Relaxed surfaces of BiIn3Te4 (I4/mmm)

Miller indices refer to the conventional cell with roughly a = 6.4 Å, c = 12.5 Å. A slab's termination, or an adsorbate's site, needn't be the most stable one. Unless it was free, the lattice is the bulk crystal's, which may come from another functional.

A (001) slab with OH added as an adsorbate (Bi2HIn6OTe8), relaxed in RPBE with the first 8 atoms held:
18
Lattice="6.4578 0 0 0 6.4578 0 0 0 24.2247" pbc="T T F"
Te 0 0 5.953
Te 3.229 3.229 6.07
In 3.229 0 6.171
In 0 3.229 6.171
In 0 0 9.272
Te 3.229 0 9.272
Te 0 3.229 9.272
Bi 3.229 3.229 9.272
Te 3.222 3.227 12.484
Te 6.451 6.439 12.564
In 3.224 0.003 12.809
In 6.451 3.209 12.778
In 3.216 3.252 15.73
Te 3.213 0.009 15.873
Te 6.444 3.219 15.915
Bi 6.443 0.174 16.184
O 6.433 0.101 18.316
H 6.427 0.997 18.693

A (001) slab with OH added as an adsorbate (Bi2HIn6OTe8), relaxed in RPBE with the first 8 atoms held:
18
Lattice="6.4578 0 0 0 6.4578 0 0 0 24.2247" pbc="T T F"
Te 3.229 0 5.935
Te 0 3.229 5.935
In 3.229 3.229 6.09
Bi 0 0 6.203
Te 0 0 9.161
In 3.229 0 9.217
In 0 3.229 9.217
Te 3.229 3.229 9.272
Te 3.194 6.457 12.482
Bi 3.22 3.236 12.636
Te 6.443 3.245 12.7
In 6.41 0.051 12.8
In 3.121 0.02 15.663
Te 3.151 3.217 15.68
In 5.975 3.674 15.698
Te 6.395 0.021 15.868
O 0.341 3.13 17.502
H 0.002 2.264 17.788

A (001) slab with OH added as an adsorbate (Bi2HIn6OTe8), relaxed in RPBE with the first 8 atoms held:
18
Lattice="6.4578 0 0 0 6.4578 0 0 0 24.2247" pbc="T T F"
Te 3.229 0 5.935
Te 0 3.229 5.935
In 3.229 3.229 6.09
Bi 0 0 6.203
Te 0 0 9.161
In 3.229 0 9.217
In 0 3.229 9.217
Te 3.229 3.229 9.272
Te 3.229 0.007 12.494
Te 0 3.23 12.709
Bi 3.229 3.23 12.672
In 0 6.431 12.851
Te 3.229 3.235 15.67
In 3.229 6.439 15.678
In 0 2.871 15.754
Te 0 6.456 15.916
O 0 3.303 17.754
H 0 4.262 17.919
